Relaxed structures: NiAl on In2AsP(110)

The contact is strained to fit the semiconductor's face, in one or more orientations, and the learned potential PET-MAD chose the terminations. DFT then relaxed each cell, with the semiconductor's middle held.

A periodic cell with two interfaces (Al63As24In52Ni63P26), relaxed in r2SCAN:
228
Lattice="8.4958 0 0 0 12.0019 0 -2.8556 3.9915 41.8436" pbc="T T T"
P 2.124 1.5 1.062
P 6.372 1.5 1.062
In 0 6.048 1.062
In 4.248 6.048 1.062
P 2.124 7.501 1.062
P 6.372 7.501 1.062
In 0 12.049 1.062
In 4.248 12.049 1.062
In 2.124 2.953 3.186
In 6.372 2.953 3.186
As 0 4.501 3.186
As 4.248 4.501 3.186
In 2.124 8.954 3.186
In 6.372 8.954 3.186
As 0 10.502 3.186
As 4.248 10.502 3.186
P 2.124 1.5 5.309
P 6.372 1.5 5.309
In 0 6.048 5.309
In 4.248 6.048 5.309
P 2.124 7.501 5.309
P 6.372 7.501 5.309
In 0 12.049 5.309
In 4.248 12.049 5.309
In 2.121 2.931 7.448
As -0.02 4.438 7.392
As 4.263 4.437 7.392
In 2.121 9.04 7.38
In 6.37 2.887 7.479
In 6.369 8.952 7.454
As -0.029 10.554 7.464
As 4.272 10.555 7.465
P 2.118 7.416 9.321
In 0.007 6 9.475
In 4.229 5.998 9.477
P 6.365 7.437 9.538
P 2.119 1.541 9.629
In -0.013 12.109 9.608
In 4.254 12.112 9.608
P 6.369 1.601 9.753
As 0.078 10.261 11.519
As 4.157 10.265 11.518
In 2.12 8.51 11.61
As 0.091 4.694 11.749
In 6.364 8.824 11.726
In 2.117 3.01 11.769
In 6.363 3.285 11.815
As 4.141 4.695 11.752
In 0.569 6.651 13.526
In 3.659 6.66 13.523
In 0.462 11.24 13.844
In 3.762 11.236 13.845
P 2.113 1.507 13.905
P 6.359 7.402 13.956
P 6.362 2.702 14.307
Al 6.361 4.836 15.725
Al 6.36 9.01 15.737
Al 0.706 4.808 15.835
Al 3.518 4.808 15.834
Ni 2.114 6.806 15.761
Ni -0.732 6.861 15.755
Ni 4.954 6.856 15.76
Al 6.359 12.804 15.781
Ni 2.113 2.814 15.85
Al 0.718 8.87 15.869
Al 3.507 8.869 15.87
Ni -0.712 2.896 15.995
Ni 4.935 2.896 15.993
Ni 2.113 10.81 15.996
Al 0.675 12.925 15.988
Al 3.55 12.923 15.989
Ni -0.687 10.907 16.055
Ni 4.912 10.903 16.055
Ni -0.745 4.904 17.828
Ni 2.111 4.87 17.85
Ni 4.971 4.905 17.832
Al 0.697 6.864 17.827
Al 3.526 6.865 17.827
Al 6.362 6.898 17.819
Ni -0.727 8.876 17.831
Ni 4.953 8.876 17.837
Al 0.704 2.878 17.937
Al 3.52 2.878 17.936
Ni 2.112 8.848 17.92
Al 6.361 2.878 17.958
Al 0.712 10.865 18.007
Al 3.513 10.867 18.005
Al 6.361 10.874 17.99
Ni -0.746 12.871 17.953
Ni 2.111 12.857 17.951
Ni 4.972 12.873 17.95
Ni 2.111 2.902 19.939
Al 0.688 4.885 19.888
Al 3.534 4.889 19.889
Al 6.363 4.876 19.899
Ni -0.723 6.872 19.859
Ni 2.112 6.903 19.883
Ni 4.949 6.882 19.857
Al 0.688 8.879 19.942
Al 3.535 8.882 19.942
Al 6.362 8.875 19.931
Ni -0.715 2.854 19.966
Ni 4.941 2.868 19.962
Ni -0.725 10.88 20.017
Ni 2.113 10.899 20.03
Ni 4.95 10.882 20.012
Al 0.698 12.88 19.993
Al 3.53 12.883 19.992
Al 6.357 12.877 20.007
Ni -0.717 4.872 21.93
Ni 2.111 4.89 21.913
Ni 4.943 4.876 21.92
Al 0.686 6.883 21.928
Al 3.533 6.882 21.925
Al 6.365 6.877 21.926
Al 0.706 2.879 21.969
Al 3.525 2.879 21.967
Al 6.355 2.878 21.973
Ni -0.725 8.886 21.981
Ni 2.11 8.875 21.982
Ni 4.953 8.869 21.972
Al 0.697 10.877 22.043
Al 3.532 10.869 22.042
Al 6.356 10.877 22.044
Ni -0.718 12.883 22.033
Ni 2.119 12.872 22.035
Ni 4.937 12.875 22.042
Al 3.527 4.879 23.948
Ni 2.105 6.855 23.942
Ni 4.952 6.861 23.948
Ni -0.72 2.896 23.971
Ni 2.118 2.872 23.983
Ni 4.939 2.882 23.992
Al 0.699 4.88 23.963
Al 6.359 4.884 23.963
Ni -0.72 6.896 23.973
Al 0.701 8.88 24.032
Al 3.53 8.87 24.018
Al 6.354 8.884 24.031
Ni -0.717 10.9 24.085
Ni 2.118 10.867 24.106
Ni 4.937 10.879 24.106
Al 0.706 12.873 24.059
Al 3.527 12.871 24.069
Al 6.353 12.876 24.058
Al 0.681 2.862 25.981
Al 3.526 2.872 25.999
Al 6.377 2.861 25.982
Ni -0.719 4.852 26.009
Ni 2.139 4.866 26.007
Ni 4.918 4.866 26.006
Al 0.69 6.875 25.986
Al 3.527 6.876 25.959
Al 6.369 6.876 25.988
Ni -0.719 8.865 26.085
Ni 2.137 8.897 26.098
Ni 4.917 8.897 26.098
Al 0.697 10.861 26.136
Al 3.527 10.892 26.141
Al 6.361 10.862 26.136
Ni -0.718 12.845 26.068
Ni 2.12 12.873 26.156
Ni 4.935 12.874 26.15
Ni 2.077 2.904 27.928
Ni 4.978 2.901 27.926
Ni 2.114 6.899 27.926
Ni 4.942 6.894 27.926
Ni -0.719 2.81 27.989
Al 0.721 4.932 27.974
Al 6.334 4.929 27.974
Ni -0.722 6.822 28.073
Al 0.691 8.808 28.104
Al 6.364 8.807 28.106
Al 0.672 12.867 28.115
Al 6.382 12.865 28.113
Al 3.528 4.804 28.175
Al 3.529 8.834 28.21
Ni -0.72 10.796 28.201
Ni 2.131 10.861 28.203
Ni 4.927 10.854 28.201
Al 3.53 13.01 28.245
P 3.528 6.705 29.631
P -0.724 5.542 30.038
P 3.526 11.39 30.016
In 6.134 3.249 30.129
In 0.924 3.258 30.131
In 0.825 10.649 30.431
In 6.226 10.65 30.433
In 3.523 7.237 32.148
In -0.727 6.993 32.219
As 1.308 8.666 32.183
As 5.737 8.666 32.184
In 3.52 12.855 32.219
In -0.73 12.536 32.312
As 1.31 14.286 32.456
As 5.728 14.289 32.457
P 3.517 5.6 34.259
In 1.409 4.091 34.411
In 5.626 4.094 34.412
P -0.729 5.526 34.363
In 1.405 10.01 34.426
In 5.636 10.01 34.426
P 3.521 11.466 34.41
P -0.728 11.387 34.571
In -0.732 6.944 36.534
In 3.516 6.944 36.534
As 1.392 8.493 36.534
As 5.64 8.493 36.534
In -0.732 12.945 36.534
In 3.516 12.945 36.534
As 1.392 14.494 36.534
As 5.64 14.494 36.534
In 1.392 4.039 38.658
In 5.64 4.039 38.658
P -0.732 5.492 38.658
P 3.516 5.492 38.658
In 1.392 10.04 38.658
In 5.64 10.04 38.658
P -0.732 11.493 38.658
P 3.516 11.493 38.658
In -0.732 6.944 40.782
In 3.516 6.944 40.782
As 1.392 8.493 40.782
As 5.64 8.493 40.782
In -0.732 12.945 40.782
In 3.516 12.945 40.782
As 1.392 14.494 40.782
As 5.64 14.494 40.782

A periodic cell with two interfaces (Al24As12In27Ni29P15), relaxed in r2SCAN:
107
Lattice="0 6.001 0 -8.4958 0 0 -3.8398 -2.8438 40.1159" pbc="T T T"
In -8.496 0.047 1.062
In -4.248 0.047 1.062
P -6.372 1.5 1.062
P -2.124 1.5 1.062
In -6.372 2.953 3.186
In -2.124 2.953 3.186
As -8.496 4.501 3.186
As -4.248 4.501 3.186
In -8.496 0.047 5.309
In -4.248 0.047 5.309
P -6.372 1.5 5.309
P -2.124 1.5 5.309
In -6.383 2.997 7.397
As -4.225 4.5 7.442
In -2.108 2.944 7.461
As -8.515 4.528 7.454
P -6.38 1.435 9.416
In -4.198 0.108 9.533
In -8.536 0.052 9.617
P -2.11 1.568 9.656
In -6.233 2.859 11.486
As -8.44 4.362 11.646
As -4.247 4.606 11.666
In -2.181 2.939 11.906
In -5.341 1.994 13.978
In -8.265 -0.865 14.121
In -5.008 -0.921 14.167
P -2.468 2.13 14.5
P -8.055 2.091 14.588
Ni -3.756 0.732 15.748
Ni -9.566 0.775 15.682
Ni -9.54 3.427 15.72
Ni -6.727 3.591 15.745
Ni -6.738 0.566 15.759
Ni -3.777 3.452 15.775
Al -2.416 -0.908 17.018
Al -8.136 -0.917 17.101
Al -5.23 -0.914 17.079
Al -5.284 2.083 17.117
Al -8.084 2.083 17.178
Al -2.413 2.093 17.238
Ni -9.512 0.566 18.529
Ni -6.67 0.554 18.5
Ni -3.843 0.576 18.497
Ni -9.508 3.612 18.529
Ni -6.671 3.614 18.504
Ni -3.849 3.599 18.508
Al -8.09 -0.916 19.897
Al -5.256 -0.912 19.889
Al -2.435 -0.911 19.884
Al -8.091 2.091 19.896
Al -5.263 2.085 19.879
Al -2.426 2.087 19.913
Ni -9.502 0.586 21.286
Ni -6.678 0.584 21.27
Ni -3.847 0.59 21.27
Ni -9.509 3.59 21.295
Ni -6.673 3.591 21.282
Ni -3.847 3.583 21.268
Al -5.252 -0.907 22.648
Al -2.442 -0.907 22.648
Al -8.087 -0.919 22.655
Al -8.089 2.095 22.666
Al -5.263 2.081 22.651
Al -2.428 2.079 22.658
Ni -9.516 0.6 24.035
Ni -6.668 0.608 24.037
Ni -3.845 3.539 24.014
Ni -3.847 0.639 24.063
Ni -9.54 3.575 24.064
Ni -6.646 3.566 24.07
Al -8.09 -0.902 25.338
Al -5.215 -0.933 25.362
Al -2.477 -0.932 25.363
Al -10.925 2.093 25.519
Al -8.093 2.097 25.457
Al -5.261 2.094 25.523
Ni -9.507 0.44 26.775
Ni -6.673 0.438 26.783
Ni -9.502 3.792 26.817
Ni -6.682 3.794 26.824
Ni -3.849 0.432 26.879
P -10.878 -0.839 28.037
P -5.309 -0.845 28.043
P -8.095 -0.87 28.072
In -3.836 2.768 28.091
In -8.09 2.171 28.292
In -10.309 0.051 30.501
In -5.866 0.053 30.503
As -3.839 1.749 30.548
As -8.088 1.486 30.753
P -10.231 -1.347 32.671
P -5.945 -1.347 32.672
In -8.088 3.248 32.691
In -3.84 3.211 32.708
In -10.212 0.109 34.807
In -5.964 0.109 34.807
As -8.088 1.657 34.807
As -3.84 1.657 34.807
P -10.212 -1.343 36.93
P -5.964 -1.343 36.93
In -8.088 3.204 36.93
In -3.84 3.204 36.93
In -10.212 0.109 39.054
In -5.964 0.109 39.054
As -8.088 1.657 39.054
As -3.84 1.657 39.054

A periodic cell with two interfaces (Al63As24In52Ni63P28), relaxed in r2SCAN:
230
Lattice="8.4958 0 0 0 12.0019 0 0.4312 4.6525 41.7323" pbc="T T T"
P 2.124 1.5 1.062
P 6.372 1.5 1.062
In 4.248 6.048 1.062
In 8.496 6.048 1.062
P 2.124 7.501 1.062
P 6.372 7.501 1.062
In 4.248 12.049 1.062
In 8.496 12.049 1.062
In 2.124 2.953 3.186
In 6.372 2.953 3.186
As 4.248 4.501 3.186
As 8.496 4.501 3.186
In 2.124 8.954 3.186
In 6.372 8.954 3.186
As 4.248 10.502 3.186
As 8.496 10.502 3.186
P 2.124 1.5 5.309
P 6.372 1.5 5.309
In 4.248 6.048 5.309
In 8.496 6.048 5.309
P 2.124 7.501 5.309
P 6.372 7.501 5.309
In 4.248 12.049 5.309
In 8.496 12.049 5.309
In 6.396 2.923 7.446
As 4.265 4.469 7.404
As 8.511 4.459 7.379
In 2.09 8.993 7.409
In 6.366 8.964 7.418
In 2.14 2.923 7.454
As 4.24 10.503 7.456
As 8.47 10.531 7.461
In 4.171 6.12 9.433
In 8.517 5.991 9.483
P 6.372 7.465 9.508
P 2.076 7.55 9.517
P 2.162 1.452 9.58
P 6.436 1.476 9.569
In 4.314 12.068 9.573
In 8.559 11.98 9.669
As 8.387 4.35 11.543
As 4.028 4.524 11.492
In 6.155 2.99 11.643
In 6.372 8.93 11.603
In 1.999 2.803 11.767
As 8.602 10.572 11.944
As 4.646 10.942 11.933
In 1.53 8.074 12.023
In 0.294 5.975 13.547
In 2.486 10.93 13.487
In 4.684 5.794 13.632
In 6.644 11.744 13.58
P 6.704 7.563 13.727
P 1.717 1.596 14.074
P 3.317 8.071 14.091
P 5.626 2.716 14.202
Al 3.664 2.105 15.608
Al 7.394 3.435 15.725
Ni 4.924 4.26 15.731
Al 5.458 8.776 15.662
Ni 6.09 13.206 15.726
Al 2.58 4.775 15.83
Al 1.626 7.426 15.8
Ni 7.769 8.11 15.776
Ni 3.097 9.482 15.76
Al 0.72 10.07 15.843
Ni 2.261 12.051 15.765
Al 8.416 12.738 15.754
Ni 1.245 2.789 15.881
Al 6.436 6.101 15.885
Ni 3.968 6.766 15.934
Ni 6.924 10.735 15.921
Al 4.581 11.367 15.857
Ni 0.281 5.41 15.981
Ni 4.082 12.785 17.744
Ni 7.863 2.063 17.765
Al 5.513 2.739 17.756
Ni 3.179 3.378 17.752
Ni 6.91 4.717 17.81
Ni 2.145 6.11 17.845
Ni 5.89 7.467 17.793
Ni 1.213 8.76 17.846
Ni 5.024 10.064 17.84
Al 2.653 10.759 17.849
Ni 0.297 11.432 17.83
Al 1.731 13.412 17.85
Al 0.784 4.059 17.901
Al 4.526 5.422 17.861
Al 8.273 6.782 17.878
Al 3.549 8.123 17.882
Al 7.364 9.403 17.866
Al 6.435 12.085 17.874
Ni 5.022 4.064 19.836
Al 4.523 11.433 19.848
Al 3.598 14.083 19.848
Ni 1.24 2.732 19.913
Al 7.377 3.4 19.863
Al 2.659 4.73 19.861
Ni 0.297 5.41 19.897
Al 6.422 6.081 19.857
Ni 4.055 6.746 19.881
Al 1.698 7.426 19.897
Ni 7.832 8.095 19.906
Al 5.466 8.751 19.885
Ni 3.116 9.441 19.928
Al 0.755 10.095 19.88
Ni 6.88 10.754 19.9
Ni 2.165 12.09 19.893
Al 8.305 12.759 19.873
Ni 5.944 13.423 19.859
Al 5.478 2.749 21.9
Ni 3.122 3.407 21.918
Al 0.764 4.069 21.939
Ni 6.906 4.738 21.914
Al 4.543 5.401 21.898
Ni 2.187 6.063 21.92
Al 8.317 6.741 21.917
Ni 5.956 7.413 21.902
Al 3.588 8.081 21.912
Ni 1.221 8.764 21.934
Al 7.353 9.426 21.919
Ni 4.985 10.098 21.915
Al 2.63 10.77 21.932
Ni 0.263 11.427 21.927
Al 6.408 12.091 21.91
Ni 4.051 12.76 21.899
Al 1.695 13.416 21.939
Ni 7.831 14.08 21.93
Ni 5.012 4.08 23.94
Al 6.416 6.091 23.939
Ni 4.058 6.752 23.924
Al 1.695 7.408 23.946
Ni 7.845 8.102 23.918
Ni 3.102 9.413 23.93
Ni 6.881 10.753 23.941
Ni 5.958 13.405 23.927
Ni 1.239 2.728 24
Al 7.373 3.396 23.975
Al 2.641 4.741 23.977
Ni 0.276 5.408 23.963
Al 5.472 8.753 23.957
Al 0.745 10.101 23.988
Al 4.524 11.425 23.966
Ni 2.166 12.096 23.982
Al 8.311 12.748 23.992
Al 3.596 14.071 23.971
Al 5.491 14.717 25.938
Ni 3.124 3.379 26.029
Al 0.739 4.075 25.979
Ni 6.849 4.769 25.992
Al 4.482 5.445 25.961
Ni 2.098 6.119 26.041
Al 8.259 6.783 25.963
Ni 5.924 7.416 25.994
Al 3.577 8.061 25.969
Ni 1.233 8.723 25.993
Al 7.356 9.418 25.99
Ni 4.999 10.092 26.006
Al 2.647 10.743 25.962
Al 6.437 12.072 25.988
Ni 0.291 11.441 26.097
Ni 4.071 12.725 26.073
Al 1.723 13.403 26.084
Ni 7.883 14.038 26.091
Ni 4.986 4.068 27.855
Ni 8.671 5.418 27.903
Ni 3.127 9.39 27.917
Al 7.285 3.431 28.012
Al 2.641 4.756 27.954
Al 6.332 6.084 28.045
Al 5.42 8.728 27.994
Al 0.787 10.023 27.983
Ni 5.946 13.447 27.961
Ni 3.977 6.763 28.06
Ni 7.8 8.14 28.082
Ni 6.964 10.71 28.071
Al 4.622 11.395 28.08
Ni 2.294 11.862 28.112
Al 3.602 14.094 28.113
Ni 1.131 14.915 28.112
Al 1.666 7.431 28.175
Al 8.364 12.763 28.238
P 1.838 13.371 29.639
P 8.021 6.732 29.754
P 6.428 12.258 29.774
P 2.907 6.22 30.112
In 0.886 4.451 30.208
In 4.995 4.631 30.29
In 2.838 10.394 30.258
In 7.175 9.596 30.355
In 6.213 6.754 31.793
As 4.787 9.247 31.917
As 0.833 9.623 31.919
In 6.686 13.448 32.095
In 2.554 7.606 32.226
In 2.348 13.632 32.212
As 4.579 15.003 32.286
As 8.72 15.171 32.341
In 4.748 10.626 34.222
In 4.705 4.671 34.318
P 2.557 6.135 34.317
P 6.769 6.217 34.294
In 0.499 10.724 34.302
P 2.624 12.137 34.305
P 6.842 12.117 34.296
In 0.363 4.782 34.381
In 2.555 7.605 36.423
In 6.803 7.605 36.423
As 0.431 9.154 36.423
As 4.679 9.154 36.423
In 2.555 13.606 36.423
In 6.803 13.606 36.423
As 0.431 15.155 36.423
As 4.679 15.155 36.423
In 0.431 4.7 38.547
In 4.679 4.7 38.547
P 2.555 6.153 38.547
P 6.803 6.153 38.547
In 0.431 10.701 38.547
In 4.679 10.701 38.547
P 2.555 12.154 38.547
P 6.803 12.154 38.547
In 2.555 7.605 40.67
In 6.803 7.605 40.67
As 0.431 9.154 40.67
As 4.679 9.154 40.67
In 2.555 13.606 40.67
In 6.803 13.606 40.67
As 0.431 15.155 40.67
As 4.679 15.155 40.67

A periodic cell with two interfaces (Al39As18In36Ni40P21), relaxed in r2SCAN:
154
Lattice="0 6.001 0 -12.7437 0 0 2.7891 -0.6962 38.687" pbc="T T T"
In -8.496 0.047 1.062
In -4.248 0.047 1.062
In 0 0.047 1.062
P -10.62 1.5 1.062
P -6.372 1.5 1.062
P -2.124 1.5 1.062
In -10.62 2.953 3.186
In -6.372 2.953 3.186
In -2.124 2.953 3.186
As -8.496 4.501 3.186
As -4.248 4.501 3.186
As 0 4.501 3.186
In -8.496 0.047 5.309
In -4.248 0.047 5.309
In 0 0.047 5.309
P -10.62 1.5 5.309
P -6.372 1.5 5.309
P -2.124 1.5 5.309
In -10.614 3.026 7.366
In -2.157 2.979 7.397
As -0.028 4.514 7.446
In -6.358 2.925 7.451
As -8.457 4.516 7.455
As -4.272 4.543 7.51
P -10.621 1.47 9.378
P -2.13 1.497 9.486
In -8.533 0.042 9.619
In 0.017 0.063 9.587
P -6.403 1.555 9.643
In -4.273 0.097 9.691
In -10.7 2.835 11.465
In -1.966 3.082 11.456
In -6.554 3.222 11.672
As 0.112 4.606 11.768
As -8.778 4.678 11.886
As -4.167 4.619 12.02
P -1.58 1.464 13.438
P -7.676 1.555 13.441
Ni -9.434 0.091 13.707
Ni -9.495 2.982 13.744
Ni -3.351 0.099 13.812
Ni -3.273 2.966 13.819
Al -11.556 4.601 14.143
Al -11.476 1.571 14.198
Al -5.194 1.552 14.382
Al -5.226 4.571 14.403
Ni -7.074 0.096 15.042
Ni -0.695 0.116 14.974
Ni -0.72 2.965 14.974
Ni -7.105 3.066 15.038
Al -8.989 4.574 15.529
Al -9.033 1.568 15.634
Al -2.605 4.553 15.576
Al -2.681 1.553 15.686
Ni -10.942 0.047 16.071
Ni -10.956 3.102 16.088
Ni -4.58 3.082 16.239
Ni -4.574 0.048 16.273
Al -0.063 1.56 16.833
Al -0.091 4.561 16.787
Al -6.465 1.574 16.884
Al -6.484 4.571 16.873
Ni -8.402 0.072 17.462
Ni -1.986 0.068 17.517
Ni -8.407 3.069 17.47
Ni -1.985 3.051 17.514
Al -10.299 4.572 18.029
Al -10.312 1.569 18.05
Al -3.899 1.566 18.117
Al -3.88 4.559 18.102
Ni 0.566 0.043 18.708
Ni -5.801 0.055 18.727
Ni -5.797 3.084 18.717
Ni 0.575 3.089 18.696
Al -7.733 1.574 19.314
Al -7.734 4.569 19.323
Al -1.309 1.564 19.358
Al -1.314 4.559 19.363
Ni -9.646 0.071 19.92
Ni -9.643 3.071 19.926
Ni -3.224 0.058 19.982
Ni -3.221 3.063 19.974
Al -5.144 1.569 20.564
Al 1.215 1.567 20.587
Al -5.142 4.567 20.57
Al 1.22 4.568 20.601
Ni -7.077 0.092 21.153
Ni -7.062 3.06 21.171
Ni -0.671 0.073 21.255
Ni -0.678 3.045 21.257
Al -8.974 1.601 21.804
Al -2.557 1.563 21.832
Al -2.547 4.544 21.85
Al -8.967 4.56 21.811
Ni -4.447 0.063 22.406
Ni -4.468 3.059 22.416
Ni -10.842 0.09 22.477
Ni -10.862 3.058 22.474
Al -6.394 1.605 23.026
Al -6.427 4.557 22.989
Al -0.018 4.551 23.115
Al -0.005 1.553 23.153
Ni -8.282 0.135 23.613
Ni -1.918 0.075 23.712
Ni -1.948 2.983 23.78
Ni -8.307 3.056 23.784
Al -3.865 1.567 24.244
Al -3.821 4.547 24.249
Al -10.183 4.575 24.277
Al -10.241 1.569 24.368
Ni -5.753 -0.008 24.758
Ni 0.72 3.128 24.996
Ni -5.791 3.275 24.99
Ni 0.604 -0.083 25.062
Al -7.607 1.586 25.506
Al -7.694 4.733 25.536
Al -1.396 1.448 25.652
In -1.384 4.437 25.968
P -5.142 1.559 26.281
P 0.783 1.581 26.607
In -4.956 4.802 26.947
In -10.607 5.163 27.003
P -3.228 0.915 27.236
P -8.304 0.339 27.339
As -1.445 4.001 28.865
In -7.871 2.156 29.125
In 0.537 2.274 29.144
As -10.04 3.731 29.147
As -5.683 3.715 29.201
In -3.429 2.335 29.359
P 0.652 0.793 31.242
In -9.962 5.339 31.228
In -1.423 5.303 31.189
P -7.841 0.793 31.298
P -3.542 0.751 31.335
In -5.711 5.367 31.254
In -7.831 2.257 33.378
In -3.583 2.257 33.378
In 0.665 2.257 33.378
As -9.955 3.805 33.378
As -5.707 3.805 33.378
As -1.459 3.805 33.378
P -7.831 0.804 35.502
P -3.583 0.804 35.502
P 0.665 0.804 35.502
In -9.955 5.352 35.502
In -5.707 5.352 35.502
In -1.459 5.352 35.502
In -7.831 2.257 37.625
In -3.583 2.257 37.625
In 0.665 2.257 37.625
As -9.955 3.805 37.625
As -5.707 3.805 37.625
As -1.459 3.805 37.625
